Relaxed structures: Ca0.5Pb0.5TiO3/NaTa0.25Sb0.75O3 on CaTiO3(001)

Each layer is strained to the substrate's lattice, and an alloy is one ordered cell. In a superlattice, the layers' middles were held while the interfaces relaxed.

Bulk Ca0.5Pb0.5TiO3, strained in its (001) plane, started from a⁻a⁻c⁺ tilts (Ca0.5Pb0.5TiO3), relaxed in r2SCAN:
{"group": "P2_1/m", "cell": {"a": 5.401, "b": 7.89, "c": 5.401, "beta": 90.0}, "sites": [["Ca", "2e", 0.4885, 0.75, 0.9882], ["O", "2e", 0.0407, 0.75, 0.9731], ["O", "2e", 0.4726, 0.75, 0.5402], ["O", "4f", 0.2183, 0.0003, 0.2817], ["O", "4f", 0.2914, 0.031, 0.7914], ["Pb", "2e", 0.0063, 0.25, 0.5064], ["Ti", "2a", 0, 0, 0], ["Ti", "2d", 0.5, 0, 0.5]]}

Bulk Ca0.5Pb0.5TiO3, strained in its (001) plane, started from a⁻a⁻c⁻ tilts (Ca0.5Pb0.5TiO3), relaxed in r2SCAN:
{"group": "P2/c", "cell": {"a": 5.401, "b": 5.401, "c": 7.916, "beta": 90.18}, "sites": [["Ca", "2e", 0, 0.4933, 0.25], ["O", "2e", 0, 0.0259, 0.25], ["O", "2f", 0.5, 0.4816, 0.25], ["O", "4g", 0.2016, 0.2983, 0.5103], ["O", "4g", 0.2877, 0.2122, 0.9913], ["Pb", "2f", 0.5, 0.0022, 0.25], ["Ti", "2a", 0, 0, 0], ["Ti", "2b", 0.5, 0.5, 0]]}

A superlattice of the two layers (5 Ca, 13 Na, 72 O, 6 Pb, 10 Sb, 3 Ta and 11 Ti atoms), relaxed in r2SCAN:
120
Lattice="5.401 0 0 0 5.401 0 -0.0052 0.0489 46.81" pbc="T T T"
O 4.217 3.901 0.204
O 3.799 1.122 0.334
Pb 5.38 2.582 1.995
O 2.453 2.849 1.955
Ca 2.723 5.244 2.037
O 0.296 5.365 1.994
O 3.826 1.149 3.721
O 4.179 3.92 3.874
Ti 0.065 5.351 3.907
O 1.171 1.542 4.027
Ti 2.726 2.63 3.984
O 1.57 4.277 4.195
Ca 2.793 0.031 5.93
O 5.174 0.14 5.933
O 2.861 2.498 5.917
Pb 0.044 2.709 5.929
O 1.574 4.274 7.646
O 1.179 1.521 7.888
Ti 2.7 2.701 7.89
O 4.222 3.88 7.892
Ti 0 5.401 7.89
O 3.827 1.127 8.134
Pb 5.367 2.666 9.862
O 2.553 2.918 9.862
O 0.22 5.256 9.862
Ca 2.638 5.337 9.862
O 3.827 1.127 11.591
O 1.179 1.521 11.837
Ti 2.7 2.701 11.835
O 4.222 3.88 11.833
Ti 0 5.401 11.835
O 1.574 4.274 12.079
Ca 2.763 0.064 13.807
O 5.181 0.145 13.807
O 2.848 2.483 13.807
Pb 0.034 2.735 13.807
O 1.562 4.287 15.523
O 1.156 1.543 15.74
Ti 2.718 2.665 15.771
O 4.199 3.9 15.791
Ti 0.033 5.381 15.76
O 3.809 1.135 16.015
Pb 5.367 2.654 17.719
O 2.525 2.888 17.73
O 0.237 5.293 17.723
Ca 2.657 5.317 17.749
O 3.887 1.186 19.418
O 4.173 3.916 19.609
O 1.218 1.467 19.74
Ti 2.669 2.728 19.684
Ti 5.363 5.415 19.67
O 1.492 4.193 19.881
Na 2.701 0.084 21.481
Pb 0.007 2.752 21.516
O 5.132 0.069 21.695
O 2.919 2.543 21.696
O 1.631 4.324 23.35
O 1.085 1.627 23.527
Ta 0.005 5.403 23.646
Sb 2.699 2.702 23.661
O 3.805 1.115 23.943
O 4.311 3.794 23.876
O 0.384 0.045 25.594
Na 5.384 2.529 25.592
O 2.285 2.875 25.591
Na 2.706 5.245 25.575
O 3.783 1.098 27.163
O 4.333 3.786 27.205
Sb 2.709 2.715 27.515
Sb 0.002 5.407 27.51
O 1.084 1.627 27.813
O 1.624 4.321 27.869
Na 2.685 0.2 29.447
O 3.158 2.582 29.433
Na 0.037 2.896 29.431
O 4.997 5.334 29.429
O 1.106 1.614 31.066
O 1.599 4.309 31.062
Sb 2.698 2.719 31.356
Ta -0.002 5.42 31.356
O 3.798 1.13 31.65
O 4.291 3.825 31.646
O 0.397 0.111 33.292
Na 5.364 2.541 33.284
O 2.247 2.845 33.291
Na 2.716 5.241 33.279
O 3.777 1.115 34.878
O 4.318 3.812 34.892
Sb 2.698 2.727 35.219
Sb -0.003 5.427 35.219
O 1.077 1.641 35.547
O 1.618 4.339 35.561
O 3.149 2.609 37.148
O 4.998 5.342 37.147
Na 2.68 0.213 37.16
Na 0.032 2.913 37.155
O 1.105 1.629 38.791
O 1.596 4.325 38.781
Sb 2.696 2.736 39.077
Ta -0.004 5.436 39.081
O 3.797 1.148 39.376
O 4.287 3.842 39.371
O 0.397 0.122 41.015
Na 5.357 2.559 41.01
O 2.239 2.871 41.007
Na 2.714 5.257 40.997
O 3.774 1.134 42.586
O 4.314 3.83 42.628
Sb -0.004 0.046 42.942
Sb 2.688 2.741 42.927
O 1.063 1.673 43.252
O 1.62 4.36 43.289
Na 2.685 0.19 44.929
O 3.122 2.6 44.854
Na 0.017 2.921 44.898
O 5.017 5.392 44.869
O 1.085 1.632 46.602
O 1.55 4.34 46.587
Ti 5.391 5.44 46.706
Sb 2.686 2.746 46.768
